Relaxed structures from a DFT study of these cases:
- a Si dangling bond (backed by three C) with added F near the interface of SiO2 on 4H-SiC(1-100)
- a Si dangling bond (backed by three C) near the interface of SiO2 on 4H-SiC(1-100)

They can include metastable forms and reference structures, such as a clean host or a free molecule. Learned potentials proposed many of the starting structures, and made any amorphous part.

A periodic cell (C80FH3O69Si112), relaxed in r2SCAN:
265
Lattice="12.3112 0 0 0 10.0772 0 -0.1149 0.7693 25.09" pbc="T T T"
Si 7.635 5.17 0.177
Si 4.54 5.279 0.17
C 7.768 7.074 0.204
C 1.5 7.185 0.239
C 4.614 7.193 0.154
H 3.045 10.032 0.174
Si 1.492 5.296 0.312
Si 10.765 5.14 0.391
C 10.748 7.024 0.369
C 6.089 4.578 1.048
Si 6.107 2.693 1.136
Si 3.038 2.784 1.121
C 9.168 4.542 1.123
Si 3.066 7.765 1.129
Si 6.171 7.774 1.054
Si -0.005 2.65 1.158
Si 9.195 2.695 1.223
C 0.001 4.54 1.181
C 3.046 4.678 1.185
Si 9.221 7.759 1.197
Si 12.29 7.762 1.179
C 3.053 9.633 1.198
C 12.244 9.639 1.194
C 6.176 9.657 1.159
C 9.202 9.652 1.179
Si 1.508 0.196 2.042
Si 4.602 0.206 2.022
C 1.538 2.09 2.032
C 4.562 2.105 2.004
Si 7.674 0.191 2.089
Si 10.732 0.187 2.095
C 7.644 2.088 2.068
C 10.753 2.083 2.072
Si 6.12 5.22 2.872
Si 9.19 5.215 2.919
Si 3.056 5.253 2.947
C 3.062 7.142 2.919
C 6.156 7.119 2.854
C 9.216 7.111 2.949
C 12.293 7.106 2.942
Si 12.295 5.206 2.956
Si 1.522 2.709 3.817
Si 4.58 2.712 3.798
Si 7.66 2.707 3.828
Si 10.75 2.705 3.835
C 1.522 4.599 3.843
C 4.595 4.603 3.805
C 7.653 4.596 3.8
C 10.737 4.594 3.818
Si 7.671 7.739 3.812
Si 10.756 7.736 3.837
Si 1.521 7.751 3.824
Si 4.611 7.755 3.784
C 1.508 9.638 3.822
C 4.603 9.644 3.804
C 7.676 9.627 3.846
C 10.744 9.624 3.854
Si 3.056 0.187 4.699
Si 6.131 0.19 4.709
Si 9.21 0.184 4.735
Si 12.287 0.187 4.723
C -0.022 2.085 4.711
C 3.053 2.084 4.701
C 6.12 2.083 4.692
C 9.208 2.082 4.718
Si 1.512 5.229 5.618
Si 4.595 5.23 5.583
Si 7.665 5.229 5.586
Si 10.742 5.228 5.599
C 1.517 7.124 5.608
C 4.604 7.127 5.572
C 7.673 7.121 5.59
C 10.752 7.119 5.61
Si -0.03 2.71 6.486
Si 3.048 2.708 6.473
Si 6.129 2.707 6.461
Si 9.214 2.708 6.494
C 3.058 4.599 6.496
C 6.126 4.595 6.466
C 9.209 4.598 6.484
C 12.274 4.599 6.499
Si -0.026 7.745 6.504
Si 3.064 7.745 6.483
Si 6.138 7.748 6.474
Si 9.212 7.746 6.492
C -0.026 9.633 6.499
C 3.052 9.634 6.48
C 6.136 9.635 6.482
C 9.217 9.634 6.505
C 4.593 2.081 7.33
C 1.502 2.083 7.361
C 7.668 2.083 7.357
C 10.754 2.091 7.399
Si 1.511 10.265 7.377
Si 4.594 10.262 7.357
Si 7.675 10.266 7.375
Si 10.755 10.269 7.398
Si 6.126 5.227 8.236
C 6.148 7.12 8.245
Si 3.058 5.226 8.284
Si 9.211 5.231 8.266
Si 12.265 5.229 8.285
C -0.034 7.122 8.29
C 3.065 7.12 8.271
C 9.214 7.124 8.27
Si 1.49 2.701 9.132
Si 4.597 2.707 9.085
Si 7.667 2.71 9.127
C 7.659 4.598 9.102
Si 4.625 7.735 9.145
C 4.6 9.619 9.125
C 7.683 9.636 9.148
Si 10.754 2.716 9.19
C 1.493 4.591 9.153
C 4.612 4.596 9.17
C 10.73 4.608 9.214
Si 1.517 7.746 9.157
Si 7.678 7.751 9.155
Si 10.734 7.751 9.187
C 1.505 9.633 9.158
C 10.759 9.641 9.178
C 3.056 2.05 9.918
C 6.113 2.073 9.965
C 9.199 2.083 10.027
Si 3.063 10.23 10.012
Si 6.131 10.266 10
C -0.012 2.101 10.113
Si -0.021 10.274 10.088
Si 9.219 10.276 10.052
Si 1.486 5.238 10.922
Si 7.649 5.237 10.85
C 1.521 7.129 10.936
C 4.667 7.116 10.932
C 7.683 7.136 10.94
Si 4.65 5.222 10.985
Si 10.721 5.261 11.024
C 10.714 7.153 10.997
Si 3.038 2.702 11.617
Si 6.069 2.678 11.719
C 3.036 4.59 11.75
Si 9.211 2.688 11.801
C 9.123 4.565 11.781
Si 3.113 7.7 11.78
Si -0.028 7.767 11.814
Si 6.176 7.803 11.836
C 3.076 9.571 11.796
C 6.14 9.677 11.768
C 9.222 9.696 11.843
Si -0.013 2.757 11.933
C 6.209 4.552 11.862
C -0.043 4.653 11.933
Si 9.178 7.819 11.881
C -0.019 9.629 11.884
C 4.517 2.091 12.596
C 7.605 2.118 12.638
C 1.613 2.051 12.653
C 10.737 2.09 12.723
Si 1.569 10.223 12.689
Si 4.593 10.278 12.658
Si 7.65 10.33 12.681
Si 10.763 10.293 12.797
O 8.698 4.946 13.154
O 3.283 6.928 13.235
O 12.242 7.109 13.318
Si 7.154 4.451 13.53
Si 2.991 5.336 13.457
O 6.384 7.494 13.465
O 8.975 7.563 13.514
Si 0.081 5.51 13.62
H 10.668 2.481 13.748
O 7.308 2.838 13.891
O 2.124 2.521 13.955
Si 3.768 2.775 14.132
H 4.626 9.82 14.063
O 1.563 5.248 14.201
O 1.717 9.712 14.218
O 7.61 9.719 14.196
O 4.006 4.403 14.33
Si 7.655 8.088 14.342
O 10.82 9.827 14.369
O 11.378 5.093 14.803
O 6.643 5.126 14.871
O 4.203 2.077 15.496
O 2.79 7.743 15.741
Si 1.754 8.998 15.663
O 7.647 7.806 15.935
Si 11.183 9.408 15.898
O 0.231 8.515 15.963
O 11.019 3.094 16.448
Si 11.329 4.683 16.368
Si 6.104 5.166 16.391
O 5.071 6.417 16.464
O 9.95 8.67 16.606
O 2.272 10.108 16.739
O 11.514 0.613 16.806
Si 3.979 7.532 16.837
Si 4.191 2.843 16.924
O 5.481 3.789 16.967
O 2.948 3.866 17.086
O 0.443 4.934 17.136
O 10.116 5.451 17.09
O 4.612 9.033 17.106
Si 8.501 8.346 17.246
O 7.415 5.272 17.281
Si 11.695 2.036 17.47
O 0.934 2.427 17.716
Si 3.57 10.158 17.722
Si 1.528 3.933 17.836
O 4.159 1.579 17.943
Si 8.795 5.531 18.024
O 7.768 9.633 17.962
O 3.234 7.107 18.218
O 8.675 7.141 18.354
O 11.024 2.154 18.928
O 8.893 4.359 19.159
O 3.144 9.603 19.186
O 1.808 4.342 19.372
Si 8.012 10.197 19.499
Si 3.304 8.026 19.556
O 9.587 9.787 19.619
O 7.882 1.779 19.784
O 4.787 7.804 20.145
Si 8.556 3.24 20.321
O 11.673 8.152 20.361
Si 11.28 2.165 20.53
O 2.063 7.608 20.473
O 7.013 9.299 20.47
Si 10.668 9.384 20.747
Si 1.204 4.341 20.872
O 11.548 0.644 21.031
O 0.202 3.081 21.012
O 9.9 2.779 21.105
O 0.381 5.733 21.066
Si 0.593 7.34 21.079
Si 6.089 8.061 21.057
O 6.864 6.64 21.212
O 7.772 4.172 21.434
O 2.44 4.147 21.939
O 9.68 9.029 21.968
Si 7.778 5.652 22.134
O 9.187 6.485 22.26
O 5.495 8.339 22.53
O 0.613 7.898 22.584
Si 9.359 7.903 23.049
O 2.94 8.961 23.111
Si 2.751 4.508 23.486
Si 1.411 8.791 23.644
Si 4.478 8.928 23.613
O 7.329 5.481 23.701
O 0.777 10.306 23.686
O 4.967 10.495 23.739
O 4.105 5.416 23.751
O 7.651 0.898 23.857
O 10.503 0.863 23.895
O 1.472 5.426 23.905
O 7.995 8.255 23.905
F 10.739 5.366 23.99
O 10.642 8.074 24.036
Si 11.992 1.039 24.566
Si 6.176 1.117 24.553
Si 9.075 1.202 24.598
O 2.867 3.262 24.565
O 5.966 2.728 24.746
O -0.08 2.655 24.769
O 9.082 2.822 24.815

A periodic cell (C80FH3O69Si112, charge +2), relaxed in r2SCAN:
265
Lattice="12.3112 0 0 0 10.0772 0 -0.1149 0.7693 25.09" pbc="T T T"
C 4.633 7.191 0.148
Si 7.633 5.146 0.152
Si 4.541 5.275 0.158
C 7.806 7.056 0.161
C 1.502 7.185 0.234
H 3.052 10.035 0.168
Si 1.498 5.295 0.301
C 10.746 7.005 0.335
Si 10.76 5.116 0.375
C 6.093 4.579 1.045
Si -0.002 2.65 1.15
Si 6.109 2.692 1.13
Si 3.041 2.787 1.11
C 9.168 4.539 1.121
Si 3.071 7.771 1.132
Si 6.167 7.787 1.074
Si 9.195 2.688 1.221
C 0.004 4.544 1.175
C 3.051 4.682 1.182
Si 9.223 7.79 1.221
Si 12.302 7.779 1.184
C 3.06 9.637 1.192
C 12.247 9.646 1.187
C 6.188 9.66 1.154
C 9.21 9.659 1.173
Si 1.514 0.203 2.039
Si 4.605 0.212 2.021
C 1.543 2.095 2.028
C 4.566 2.107 2.002
Si 7.675 0.199 2.092
Si 10.741 0.197 2.097
C 7.646 2.09 2.069
C 10.757 2.088 2.07
Si 6.123 5.22 2.867
Si 9.191 5.215 2.913
Si 12.295 5.209 2.95
Si 3.059 5.257 2.942
C 3.067 7.146 2.917
C 6.165 7.122 2.855
C 9.22 7.113 2.941
C 12.291 7.109 2.936
Si 1.525 2.713 3.813
Si 4.583 2.716 3.795
Si 7.663 2.711 3.829
Si 10.753 2.71 3.834
C 1.524 4.604 3.84
C 4.6 4.608 3.804
C 7.657 4.601 3.799
C 10.739 4.599 3.816
Si 7.67 7.749 3.824
Si 10.762 7.746 3.847
Si 1.525 7.758 3.827
Si 4.61 7.763 3.79
C 1.513 9.643 3.819
C 4.61 9.649 3.802
C 7.683 9.631 3.846
C 10.748 9.63 3.853
Si -0.019 0.194 4.727
Si 3.059 0.194 4.702
Si 6.133 0.197 4.713
Si 9.215 0.192 4.741
C -0.017 2.09 4.711
C 3.057 2.089 4.7
C 6.124 2.089 4.694
C 9.212 2.088 4.719
Si 1.514 5.234 5.616
Si 4.598 5.235 5.583
Si 7.668 5.233 5.587
Si 10.744 5.233 5.599
C 1.519 7.129 5.606
C 4.608 7.131 5.573
C 7.679 7.125 5.592
C 10.754 7.123 5.611
Si -0.026 2.715 6.486
Si 3.051 2.714 6.473
Si 6.133 2.713 6.464
Si 9.217 2.713 6.495
C 3.062 4.604 6.495
C 6.13 4.6 6.469
C 9.212 4.602 6.486
C 12.277 4.604 6.5
Si -0.023 7.751 6.509
Si 3.066 7.751 6.488
Si 6.139 7.755 6.481
Si 9.216 7.753 6.5
C -0.022 9.638 6.5
C 3.057 9.639 6.48
C 6.141 9.641 6.483
C 9.222 9.64 6.508
C 4.597 2.087 7.335
C 1.506 2.087 7.362
C 7.673 2.088 7.359
C 10.759 2.095 7.401
Si 1.514 10.27 7.383
Si 4.596 10.269 7.363
Si 7.679 10.273 7.381
Si 10.758 10.273 7.405
Si 6.129 5.235 8.239
C 6.152 7.126 8.248
Si 3.06 5.232 8.285
Si 9.214 5.238 8.267
Si 12.269 5.235 8.285
C -0.031 7.125 8.292
C 3.069 7.125 8.273
C 9.217 7.129 8.273
Si 1.494 2.706 9.132
Si 4.597 2.715 9.088
Si 7.67 2.717 9.128
C 7.663 4.603 9.109
C 4.605 9.625 9.129
Si 10.761 2.721 9.189
C 1.496 4.595 9.156
C 4.616 4.602 9.174
C 10.733 4.61 9.218
Si 4.627 7.741 9.152
Si 1.519 7.75 9.164
Si 7.681 7.758 9.161
Si 10.736 7.755 9.194
C 1.509 9.637 9.161
C 7.688 9.643 9.153
C 10.764 9.643 9.182
C 3.059 2.054 9.926
C 6.119 2.079 9.971
C 9.204 2.085 10.031
Si 3.066 10.235 10.022
Si 6.135 10.271 10.01
C -0.008 2.102 10.118
Si -0.017 10.274 10.098
Si 9.225 10.277 10.061
Si 1.488 5.243 10.927
Si 7.651 5.25 10.854
C 1.522 7.132 10.939
C 4.67 7.125 10.938
C 7.685 7.142 10.943
Si 4.648 5.231 10.991
Si 10.728 5.263 11.024
C 10.715 7.152 10.999
Si 3.042 2.713 11.623
Si 6.063 2.691 11.718
Si 9.228 2.69 11.795
C 3.038 4.597 11.756
C 9.117 4.564 11.8
Si 3.111 7.705 11.79
Si -0.027 7.765 11.825
Si 6.179 7.808 11.847
C 3.081 9.578 11.801
C 6.145 9.686 11.777
C 9.228 9.697 11.849
Si -0.012 2.761 11.931
C -0.041 4.65 11.938
C 6.215 4.557 11.871
Si 9.18 7.819 11.891
C -0.015 9.628 11.889
C 4.52 2.098 12.604
C 1.624 2.047 12.673
C 7.606 2.118 12.663
C 10.739 2.082 12.734
Si 1.567 10.215 12.71
Si 4.595 10.283 12.673
Si 7.66 10.321 12.702
Si 10.768 10.285 12.817
O 8.709 4.939 13.164
O 3.285 6.935 13.241
O 12.24 7.105 13.322
Si 7.153 4.47 13.543
Si 2.992 5.345 13.472
O 6.388 7.486 13.467
O 8.976 7.553 13.516
Si 0.078 5.509 13.636
H 10.673 2.482 13.757
O 7.342 2.84 13.883
O 2.125 2.514 13.962
H 4.629 9.826 14.076
Si 3.771 2.782 14.151
O 1.562 5.243 14.203
O 1.724 9.692 14.225
O 7.616 9.706 14.208
O 4.009 4.408 14.333
Si 7.659 8.074 14.358
O 10.824 9.817 14.378
O 11.368 5.081 14.8
O 6.637 5.115 14.886
O 4.215 2.076 15.501
Si 1.756 8.982 15.681
O 2.791 7.727 15.753
O 7.646 7.784 15.943
Si 11.185 9.394 15.914
O 0.231 8.5 15.966
O 11.019 3.081 16.442
Si 11.327 4.671 16.371
Si 6.102 5.159 16.417
O 5.069 6.406 16.48
O 9.946 8.654 16.603
O 2.272 10.1 16.743
O 11.513 0.6 16.816
Si 4.194 2.833 16.941
Si 3.976 7.52 16.858
O 5.485 3.777 16.981
O 2.949 3.856 17.083
O 0.446 4.926 17.123
O 10.117 5.442 17.091
O 4.608 9.021 17.123
O 7.421 5.262 17.288
Si 8.502 8.33 17.254
Si 11.695 2.028 17.472
O 0.933 2.42 17.715
Si 3.565 10.148 17.736
Si 1.527 3.926 17.831
O 4.157 1.567 17.952
Si 8.803 5.521 18.031
O 7.763 9.619 17.956
O 3.229 7.095 18.238
O 8.679 7.131 18.365
O 11.021 2.154 18.928
O 8.901 4.351 19.166
O 3.13 9.596 19.198
O 1.798 4.343 19.367
Si 8.011 10.19 19.487
Si 3.294 8.021 19.569
O 9.587 9.78 19.608
O 7.881 1.767 19.773
O 4.773 7.806 20.171
Si 8.558 3.22 20.311
O 11.672 8.14 20.357
Si 11.28 2.16 20.528
O 2.063 7.606 20.503
O 7.022 9.289 20.47
Si 10.678 9.383 20.723
Si 1.198 4.335 20.865
O 0.199 3.076 21.019
Si 6.094 8.057 21.048
O 11.553 10.714 21.027
O 9.894 2.76 21.111
O 0.376 5.725 21.081
Si 0.587 7.33 21.082
O 6.865 6.631 21.203
O 7.762 4.146 21.427
O 2.441 4.141 21.931
O 9.693 9.023 21.959
Si 7.765 5.624 22.107
O 9.181 6.461 22.252
O 5.537 8.337 22.545
O 0.583 7.897 22.596
Si 9.355 7.882 22.999
O 2.951 8.938 23.106
Si 2.755 4.503 23.469
Si 1.418 8.79 23.626
Si 4.492 8.927 23.595
O 4.108 5.415 23.745
O 7.325 5.468 23.684
O 0.793 10.307 23.687
O 4.964 10.496 23.74
O 7.656 0.89 23.852
O 10.511 0.86 23.891
O 1.478 5.425 23.901
O 8.02 8.259 23.921
F 10.737 5.362 23.972
O 10.596 8.093 24.056
Si 12.002 1.045 24.55
Si 6.179 1.12 24.538
Si 9.082 1.207 24.58
O 2.871 3.263 24.561
O 5.975 2.729 24.743
O -0.077 2.66 24.764
O 9.084 2.824 24.811

A periodic cell (C80FH3O69Si112), relaxed in r2SCAN:
265
Lattice="12.3112 0 0 0 10.0772 0 -0.1149 0.7693 25.09" pbc="T T T"
Si 7.628 5.165 0.173
Si 4.538 5.286 0.168
C 7.776 7.067 0.192
C 1.505 7.196 0.235
C 4.609 7.201 0.157
H 3.042 10.047 0.174
Si 10.749 5.127 0.269
Si 1.495 5.306 0.299
C 10.745 7.022 0.527
C 6.082 4.586 1.042
Si 6.171 7.785 1.044
Si 6.104 2.7 1.129
Si 12.304 2.674 1.128
Si 3.035 2.798 1.12
C -0.004 4.566 1.13
C 9.158 4.56 1.09
Si 3.065 7.779 1.133
Si 9.189 2.708 1.197
C 3.046 4.691 1.177
Si -0.006 7.788 1.177
Si 9.203 7.775 1.209
C 3.05 9.647 1.198
C 6.172 9.666 1.157
C 9.188 9.661 1.196
C 12.253 9.658 1.205
Si 1.509 0.219 2.046
Si 4.599 0.218 2.021
C 1.533 2.111 2.024
C 4.56 2.115 2
C 10.75 2.101 2.05
Si 7.666 0.209 2.093
Si 10.73 0.204 2.093
C 7.64 2.104 2.062
C 6.157 7.132 2.845
Si 6.119 5.231 2.867
Si 9.189 5.235 2.888
Si 12.285 5.229 2.915
Si 3.051 5.267 2.94
C 12.296 7.13 2.94
C 3.059 7.156 2.918
C 9.205 7.131 2.957
Si 1.516 2.728 3.807
Si 4.577 2.726 3.794
Si 7.658 2.725 3.821
Si 10.747 2.724 3.816
C 1.511 4.617 3.825
C 4.591 4.617 3.799
C 7.654 4.611 3.788
C 10.734 4.612 3.794
Si 1.519 7.768 3.825
Si 4.61 7.769 3.779
Si 7.665 7.755 3.815
Si 10.753 7.753 3.832
C 7.669 9.643 3.849
C 1.508 9.656 3.823
C 4.601 9.657 3.803
C 10.741 9.642 3.852
Si 3.053 0.203 4.699
Si 6.127 0.205 4.709
Si 9.207 0.2 4.731
Si 12.284 0.204 4.72
C 3.048 2.099 4.694
C 6.118 2.098 4.688
C 9.207 2.098 4.708
C 12.284 2.101 4.702
Si 1.506 5.243 5.605
Si 4.592 5.242 5.577
Si 7.663 5.241 5.576
Si 10.739 5.241 5.581
C 1.514 7.137 5.606
C 4.602 7.139 5.569
C 7.668 7.133 5.59
C 10.749 7.132 5.605
Si 3.044 2.721 6.467
Si 6.126 2.719 6.457
Si 9.211 2.721 6.485
Si 12.277 2.722 6.478
C 3.053 4.611 6.487
C 6.124 4.607 6.46
C 9.207 4.61 6.474
C 12.269 4.612 6.489
Si -0.029 7.758 6.5
Si 3.061 7.757 6.48
Si 6.135 7.76 6.473
Si 9.209 7.758 6.487
C -0.029 9.646 6.496
C 3.05 9.646 6.479
C 6.132 9.647 6.481
C 9.214 9.647 6.502
C 4.589 2.092 7.326
C 1.497 2.094 7.355
C 7.666 2.094 7.352
C 10.751 2.102 7.394
Si 1.507 10.276 7.374
Si 4.591 10.274 7.356
Si 7.673 10.277 7.372
Si 10.752 10.28 7.395
Si 6.123 5.237 8.231
C 6.144 7.129 8.244
Si 3.053 5.235 8.277
Si 9.209 5.241 8.258
Si 12.261 5.239 8.277
C -0.038 7.132 8.286
C 3.062 7.13 8.269
C 9.211 7.134 8.266
Si 1.487 2.709 9.127
Si 4.593 2.716 9.08
Si 7.664 2.719 9.123
C 1.489 4.6 9.148
C 7.656 4.607 9.097
Si 4.622 7.743 9.144
C 4.597 9.628 9.124
C 7.681 9.645 9.147
Si 10.751 2.725 9.185
C 4.608 4.605 9.165
C 10.727 4.617 9.209
Si 1.513 7.754 9.154
Si 7.676 7.76 9.153
Si 10.73 7.76 9.184
C 1.501 9.641 9.156
C 10.756 9.649 9.177
C 3.052 2.058 9.914
C 6.11 2.081 9.961
C 9.196 2.091 10.025
Si 3.06 10.238 10.009
Si 6.129 10.274 9.998
C -0.016 2.108 10.11
Si -0.024 10.28 10.086
Si 9.216 10.284 10.051
Si 7.647 5.244 10.846
Si 1.482 5.244 10.918
C 1.517 7.135 10.934
C 4.664 7.122 10.932
C 7.681 7.142 10.94
Si 4.646 5.229 10.981
Si 10.717 5.266 11.019
C 10.71 7.159 10.994
Si 3.035 2.707 11.614
Si 6.066 2.684 11.716
C 3.032 4.595 11.747
Si 9.208 2.693 11.8
C 9.119 4.57 11.779
Si 3.109 7.705 11.777
Si -0.032 7.769 11.814
Si 6.174 7.809 11.837
C 3.074 9.576 11.793
C 6.138 9.683 11.768
C 9.22 9.702 11.844
Si -0.017 2.76 11.929
C 6.205 4.558 11.86
C -0.047 4.655 11.929
Si 9.175 7.824 11.88
C -0.021 9.633 11.886
C 4.514 2.097 12.594
C 7.602 2.123 12.637
C 1.61 2.055 12.65
C 10.733 2.093 12.723
Si 1.568 10.227 12.687
Si 4.59 10.283 12.655
Si 7.647 10.334 12.682
Si 10.76 10.296 12.8
O 8.693 4.954 13.152
O 3.279 6.933 13.233
O 12.229 7.106 13.317
Si 7.149 4.457 13.527
Si 2.987 5.34 13.455
O 6.385 7.5 13.468
O 8.976 7.568 13.515
Si 0.075 5.507 13.619
H 10.667 2.487 13.747
O 7.305 2.844 13.89
O 2.118 2.526 13.953
Si 3.762 2.777 14.129
H 4.622 9.825 14.06
O 1.559 5.254 14.198
O 1.725 9.712 14.216
O 7.609 9.723 14.199
O 3.999 4.406 14.331
Si 7.658 8.093 14.346
O 10.819 9.824 14.373
O 11.379 5.073 14.805
O 6.637 5.129 14.871
O 4.194 2.071 15.492
O 2.803 7.737 15.742
Si 1.764 8.989 15.657
O 7.659 7.808 15.943
O 0.244 8.497 15.949
Si 11.195 9.388 15.894
Si 11.333 4.654 16.368
Si 6.102 5.153 16.393
O 11.031 3.064 16.457
O 5.074 6.406 16.487
O 9.976 8.636 16.615
O 2.274 10.097 16.74
O 11.53 0.585 16.814
Si 4.187 2.829 16.924
Si 3.98 7.521 16.85
O 5.477 3.774 16.965
O 2.944 3.849 17.093
O 0.444 4.914 17.137
O 10.114 5.406 17.097
O 4.613 9.02 17.128
O 7.416 5.247 17.281
Si 8.529 8.31 17.258
Si 11.7 2.006 17.485
Si 3.564 10.146 17.732
O 0.931 2.413 17.752
Si 1.527 3.92 17.847
O 4.157 1.565 17.945
Si 8.796 5.489 18.03
O 7.835 9.596 18.014
O 3.222 7.099 18.228
O 8.69 7.1 18.361
O 11.013 2.09 18.941
O 8.878 4.315 19.169
O 3.127 9.591 19.195
O 1.809 4.348 19.378
Si 3.306 8.015 19.566
Si 8.027 10.14 19.56
O 7.888 1.722 19.803
O 9.571 9.703 19.804
O 4.792 7.803 20.143
Si 8.547 3.187 20.326
O 11.746 8.146 20.329
Si 11.283 2.141 20.541
O 2.108 7.579 20.529
O 7.02 9.248 20.52
Si 10.75 9.339 20.834
Si 1.21 4.331 20.879
O 0.198 3.078 20.999
O 9.898 2.75 21.113
O 0.392 5.724 21.094
Si 0.624 7.325 21.1
Si 6.079 8.015 21.08
O 11.58 10.712 21.072
O 6.82 6.573 21.208
O 7.718 4.089 21.429
O 2.448 4.131 21.939
Si 7.73 5.57 22.113
O 9.166 6.372 22.168
O 9.972 8.886 22.175
O 0.578 7.918 22.599
O 5.5 8.293 22.557
Si 9.39 7.704 23.056
O 2.943 8.953 23.096
Si 2.761 4.515 23.481
Si 1.42 8.796 23.648
Si 4.477 8.92 23.616
O 4.119 5.419 23.745
O 7.322 5.471 23.692
O 0.778 10.305 23.691
O 4.972 10.486 23.725
O 10.503 0.812 23.932
O 7.646 0.864 23.856
O 1.493 5.456 23.882
O 8.091 8.237 23.9
F 10.684 4.893 24.085
O 10.577 7.313 24.158
Si 6.174 1.115 24.549
Si 11.999 1.04 24.579
Si 9.065 1.179 24.61
O 2.865 3.273 24.563
O 5.966 2.727 24.738
O -0.064 2.649 24.754
O 9.053 2.795 24.806
